Relaxed crystal structures

Li2MgGa (P-43m), relaxed in r2SCAN:
{"group": "P-43m", "cell": {"a": 6.473}, "sites": [["Li", "1a", 0, 0, 0], ["Li", "3d", 0.5, 0, 0], ["Li", "4e", 0.2328, 0.2328, 0.2328], ["Mg", "1b", 0.5, 0.5, 0.5], ["Mg", "3c", 0, 0.5, 0.5], ["Ga", "4e", 0.758, 0.758, 0.758]]}

Li2ZnGa (P-43m), relaxed in r2SCAN:
{"group": "P-43m", "cell": {"a": 6.143}, "sites": [["Li", "1a", 0, 0, 0], ["Li", "3d", 0.5, 0, 0], ["Li", "4e", 0.254, 0.254, 0.254], ["Zn", "1b", 0.5, 0.5, 0.5], ["Zn", "3c", 0, 0.5, 0.5], ["Ga", "4e", 0.7472, 0.7472, 0.7472]]}

NaLi2Ga (Fm-3m), relaxed in r2SCAN:
{"group": "Fm-3m", "cell": {"a": 6.73}, "sites": [["Ga", "4a", 0, 0, 0], ["Na", "4b", 0.5, 0.5, 0.5], ["Li", "8c", 0.25, 0.25, 0.25]]}

Ru2HfGa (Fm-3m), relaxed in r2SCAN:
{"group": "Fm-3m", "cell": {"a": 6.235}, "sites": [["Ga", "4a", 0, 0, 0], ["Hf", "4b", 0.5, 0.5, 0.5], ["Ru", "8c", 0.25, 0.25, 0.25]]}

ScOs2Ga (Fm-3m), relaxed in r2SCAN:
{"group": "Fm-3m", "cell": {"a": 6.222}, "sites": [["Ga", "4a", 0, 0, 0], ["Sc", "4b", 0.5, 0.5, 0.5], ["Os", "8c", 0.25, 0.25, 0.25]]}

Li2MgGa (F-43m), relaxed in PBEsol:
{"group": "F-43m", "cell": {"a": 6.467}, "sites": [["Ga", "4a", 0, 0, 0], ["Mg", "4c", 0.25, 0.25, 0.25], ["Li", "4b", 0.5, 0.5, 0.5], ["Li", "4d", 0.75, 0.75, 0.75]]}

Li2MgGa (P4/nmm), relaxed in r2SCAN:
{"group": "P4/nmm", "origin": 2, "cell": {"a": 4.553, "c": 6.523}, "sites": [["Mg", "2a", 0.75, 0.25, 0], ["Li", "2b", 0.75, 0.25, 0.5], ["Ga", "2c", 0.25, 0.25, 0.2656], ["Li", "2c", 0.25, 0.25, 0.7178]]}

Li2MgGa (R-3m), relaxed in r2SCAN:
{"group": "R-3m", "cell": {"a": 4.619, "c": 22.659}, "sites": [["Ga", "6c", 0, 0, 0.0574], ["Li", "6c", 0, 0, 0.18], ["Li", "6c", 0, 0, 0.3072], ["Mg", "6c", 0, 0, 0.4325]]}
